Relaxed structures: P6/mmm TaB2(10-11) on I-43m Ca4Al6O13(100)

6 cells of TaB2(10-11) on 1 of Ca4Al6O13(100), with [1-210] along [001]; the film is strained by +3.3% and −5.0% in the plane and +0.9% along its normal. The learned potential PET-MAD placed the film on the substrate, for up to three pairs of terminations. DFT then relaxed up to 6 Å on each side of the interface, with the rest of the substrate held and the rest of the film rigid, and the same atoms of each slab alone.

The interface (30 Al, 72 B, 20 Ca, 65 O and 36 Ta atoms), relaxed in r2SCAN+rVV10:
223
Lattice="8.7841 0 0 0 8.7841 0 0 0 50.4" pbc="T T F"
O 0.798 2.04 7.494
Ca 3.032 1.887 7.57
Al 0.293 3.564 8.064
O 1.289 4.854 8.496
O 4.991 1.2 8.59
Ca 7.353 1.173 8.693
O 7.483 3.464 8.652
O 5.714 5.687 9.152
O 3.197 3.094 9.318
Al 2.229 4.425 9.899
Al 6.621 4.373 9.873
Al 4.478 2.107 10.009
Al 4.611 6.43 10.166
O 8.444 0.33 10.341
O 3.149 5.717 10.667
O 5.654 3.172 10.75
O 7.582 5.138 11.131
O 3.624 1.178 11.231
O 1.282 3.696 11.195
Ca 1.317 1.418 11.34
O 5.221 7.58 11.254
Ca 7.533 7.421 11.36
Al 0.001 4.402 12.153
Al 4.389 8.777 12.245
Ca 5.776 3.036 13.013
Ca 2.992 5.713 13.017
O 0.766 5.644 13.131
O 5.582 0.815 13.216
O 8.02 3.184 13.154
O 3.183 7.943 13.2
O 1.229 1.229 13.602
O 7.555 7.555 13.602
Al 2.196 0 14.389
Al 6.588 0 14.389
Al 0 2.196 14.389
O 4.392 4.392 14.389
Al 0 6.588 14.389
O 7.555 1.229 15.176
O 1.229 7.555 15.176
O 3.163 0.787 15.618
O 0.787 3.163 15.618
O 7.997 5.621 15.618
O 5.621 7.997 15.618
Ca 3.043 3.043 15.738
Ca 5.742 5.742 15.738
Al 4.392 0 16.585
Al 0 4.392 16.585
Ca 7.434 1.349 17.431
Ca 1.349 7.434 17.431
O 5.179 1.229 17.551
O 7.555 3.605 17.551
O 1.229 5.179 17.551
O 3.605 7.555 17.551
O 3.163 3.163 17.994
O 5.621 5.621 17.994
O 0 0 18.781
Al 4.392 2.196 18.781
Al 2.196 4.392 18.781
Al 6.588 4.392 18.781
Al 4.392 6.588 18.781
O 5.621 3.163 19.568
O 3.163 5.621 19.568
O 3.605 1.229 20.01
O 1.229 3.605 20.01
O 7.555 5.179 20.01
O 5.179 7.555 20.01
Ca 1.349 1.349 20.13
Ca 7.434 7.434 20.13
Al 4.392 0 20.977
Al 0 4.392 20.977
Ca 5.742 3.043 21.823
Ca 3.043 5.742 21.823
O 5.621 0.787 21.943
O 7.997 3.163 21.943
O 0.787 5.621 21.943
O 3.163 7.997 21.943
O 1.229 1.229 22.386
O 7.555 7.555 22.386
Al 2.196 0 23.173
Al 6.588 0 23.173
Al 0 2.196 23.173
O 4.392 4.392 23.173
Al 0 6.588 23.173
O 7.555 1.229 23.96
O 1.229 7.555 23.96
O 3.187 0.817 24.362
O 0.763 3.176 24.416
O 5.592 7.924 24.362
Ca 3.016 3.049 24.548
O 8.042 5.695 24.464
Ca 5.803 5.673 24.569
Al 4.373 8.745 25.316
Al 8.772 4.406 25.395
Ca 7.463 1.471 26.179
O 7.399 3.73 26.222
Ca 1.123 7.401 26.218
O 5.178 1.162 26.29
O 3.491 7.563 26.304
O 1.177 5.101 26.464
O 3.146 3.198 26.842
O 5.516 5.633 26.901
O 0.208 0.314 27.332
Al 4.065 6.371 27.373
Al 4.361 2.142 27.507
Al 6.553 4.384 27.627
Al 2.119 4.335 27.736
O 5.736 2.952 28.235
O 2.991 5.674 28.459
Ca 1.583 1.1 28.825
O 3.838 1.074 28.79
O 7.611 5.043 28.829
O 1.264 3.38 28.954
Ca 5.992 1.077 29.494
Al 8.569 3.93 29.672
O 7.729 2.425 30.137
B 1.619 0.123 31.821
B 3.074 4.502 31.839
B 6.026 4.52 31.843
B 0.174 4.57 31.815
B 4.559 0.102 31.855
B 7.477 0.069 31.893
B 4.548 5.166 31.942
Ta 7.495 2.638 32.066
B 3.091 0.78 32.229
B 0.158 0.743 32.347
B 6.019 0.761 32.315
Ta 1.638 2.678 32.265
Ta 4.55 2.718 32.26
B 1.637 5.184 32.294
B 7.475 5.169 32.301
Ta 5.996 7.036 32.275
Ta 0.161 7.061 32.273
Ta 3.108 7.054 32.252
B 0.152 1.896 33.89
B 3.087 1.887 33.905
B 6.028 1.901 33.887
B 1.626 6.281 33.907
B 4.548 6.294 33.941
B 7.482 6.271 33.925
Ta 1.62 0.028 34.229
Ta 0.149 4.399 34.19
Ta 4.556 0.022 34.254
Ta 3.089 4.418 34.265
Ta 6.02 4.412 34.264
Ta 7.481 8.779 34.282
B 1.623 2.484 34.598
B 4.552 2.496 34.586
B 7.481 2.491 34.583
B 0.163 6.878 34.603
B 3.086 6.892 34.596
B 6.014 6.88 34.604
B 1.624 3.663 35.97
B 4.551 3.651 35.983
B 7.482 3.661 35.973
B 0.167 8.05 35.984
B 3.085 8.053 35.981
B 6.014 8.051 35.989
Ta 6.014 1.757 36.347
Ta 1.622 6.138 36.349
Ta 4.553 6.149 36.348
Ta 0.161 1.751 36.35
Ta 3.09 1.752 36.359
Ta 7.481 6.15 36.358
B 0.16 4.212 36.692
B 3.088 4.212 36.692
B 6.016 4.212 36.692
B 1.624 8.604 36.692
B 4.552 8.604 36.692
B 7.48 8.604 36.692
B 1.624 0.968 38.09
B 4.552 0.968 38.09
B 7.48 0.968 38.09
B 0.16 5.36 38.09
B 3.088 5.36 38.09
B 6.016 5.36 38.09
Ta 1.624 3.433 38.438
Ta 4.552 3.433 38.438
Ta 7.48 3.433 38.438
Ta 0.16 7.825 38.438
Ta 3.088 7.825 38.438
Ta 6.016 7.825 38.438
B 0.16 1.523 38.788
B 3.088 1.523 38.788
B 6.016 1.523 38.788
B 1.624 5.915 38.788
B 4.552 5.915 38.788
B 7.48 5.915 38.788
B 0.16 2.669 40.176
B 3.088 2.669 40.176
B 6.016 2.669 40.176
B 1.624 7.061 40.176
B 4.552 7.061 40.176
B 7.48 7.061 40.176
Ta 1.625 0.743 40.523
Ta 4.553 0.743 40.523
Ta 7.481 0.743 40.523
Ta 0.161 5.135 40.523
Ta 3.089 5.135 40.523
Ta 6.017 5.135 40.523
B 1.624 3.265 40.868
B 4.552 3.265 40.868
B 7.48 3.265 40.868
B 0.16 7.658 40.868
B 3.088 7.658 40.868
B 6.016 7.658 40.868
Ta 0.161 2.456 42.517
Ta 3.089 2.456 42.517
Ta 6.017 2.456 42.517
B 1.626 4.379 42.492
B 4.554 4.379 42.492
B 7.482 4.379 42.492
Ta 1.625 6.848 42.517
Ta 4.553 6.848 42.517
Ta 7.481 6.848 42.517
B 0.162 8.771 42.492
B 3.09 8.771 42.492
B 6.018 8.771 42.492
B 1.626 0.655 42.922
B 4.554 0.655 42.922
B 7.482 0.655 42.922
B 0.162 5.047 42.922
B 3.09 5.047 42.922
B 6.018 5.047 42.922

The strained slab of P6/mmm TaB2(10-11) alone (72 B and 36 Ta atoms), relaxed in r2SCAN+rVV10:
108
Lattice="8.7841 0 0 0 8.7841 0 0 0 25.6" pbc="T T F"
B 1.625 0.104 7.249
B 4.553 0.104 7.249
B 7.481 0.104 7.249
B 0.161 4.496 7.249
B 3.088 4.497 7.249
B 6.017 4.497 7.249
B 0.16 0.773 7.645
B 3.089 0.773 7.641
B 6.017 0.773 7.643
B 1.625 5.165 7.644
B 4.552 5.165 7.643
B 7.481 5.165 7.642
Ta 1.625 2.681 7.68
Ta 4.553 2.681 7.679
Ta 7.481 2.682 7.679
Ta 0.161 7.073 7.68
Ta 3.089 7.074 7.679
Ta 6.017 7.073 7.68
B 0.161 1.871 9.32
B 3.089 1.871 9.32
B 6.017 1.871 9.32
B 1.625 6.263 9.32
B 4.553 6.263 9.32
B 7.481 6.263 9.32
Ta 1.625 0.008 9.668
Ta 4.553 0.007 9.668
Ta 7.481 0.007 9.668
Ta 0.161 4.4 9.668
Ta 3.089 4.4 9.668
Ta 6.017 4.399 9.668
B 1.625 2.477 10.006
B 4.553 2.477 10.006
B 7.481 2.477 10.006
B 0.161 6.869 10.006
B 3.089 6.869 10.006
B 6.017 6.869 10.006
B 1.625 3.646 11.392
B 4.553 3.646 11.392
B 7.481 3.646 11.392
B 0.161 8.038 11.392
B 3.089 8.038 11.392
B 6.017 8.038 11.392
Ta 0.161 1.748 11.764
Ta 3.089 1.748 11.764
Ta 6.017 1.748 11.764
Ta 1.625 6.14 11.764
Ta 4.553 6.14 11.764
Ta 7.481 6.14 11.764
B 0.161 4.199 12.101
B 3.089 4.199 12.101
B 6.017 4.199 12.101
B 1.625 8.591 12.101
B 4.553 8.591 12.101
B 7.481 8.591 12.101
B 1.625 0.955 13.499
B 4.553 0.955 13.499
B 7.481 0.955 13.499
B 0.161 5.347 13.499
B 3.089 5.347 13.499
B 6.017 5.347 13.499
Ta 1.624 3.42 13.847
Ta 4.552 3.42 13.847
Ta 7.48 3.42 13.847
Ta 0.16 7.812 13.847
Ta 3.088 7.812 13.847
Ta 6.016 7.812 13.847
B 0.16 1.51 14.198
B 3.088 1.51 14.198
B 6.016 1.51 14.198
B 1.624 5.902 14.198
B 4.552 5.902 14.198
B 7.48 5.902 14.198
B 0.16 2.656 15.585
B 3.088 2.656 15.585
B 6.016 2.656 15.585
B 1.624 7.048 15.585
B 4.552 7.048 15.585
B 7.48 7.048 15.585
Ta 1.625 0.73 15.933
Ta 4.553 0.73 15.933
Ta 7.481 0.73 15.933
Ta 0.161 5.122 15.933
Ta 3.089 5.122 15.933
Ta 6.017 5.122 15.933
B 1.625 3.252 16.277
B 4.553 3.252 16.277
B 7.481 3.252 16.277
B 0.161 7.644 16.277
B 3.089 7.644 16.277
B 6.017 7.644 16.277
Ta 0.162 2.443 17.927
Ta 3.09 2.443 17.927
Ta 6.018 2.443 17.927
B 1.626 4.366 17.902
B 4.554 4.366 17.902
B 7.482 4.366 17.902
Ta 1.625 6.835 17.927
Ta 4.554 6.835 17.927
Ta 7.481 6.835 17.927
B 0.162 8.758 17.902
B 3.09 8.758 17.902
B 6.018 8.758 17.902
B 1.626 0.642 18.331
B 4.554 0.642 18.331
B 7.482 0.642 18.331
B 0.162 5.034 18.331
B 3.09 5.034 18.331
B 6.018 5.034 18.331
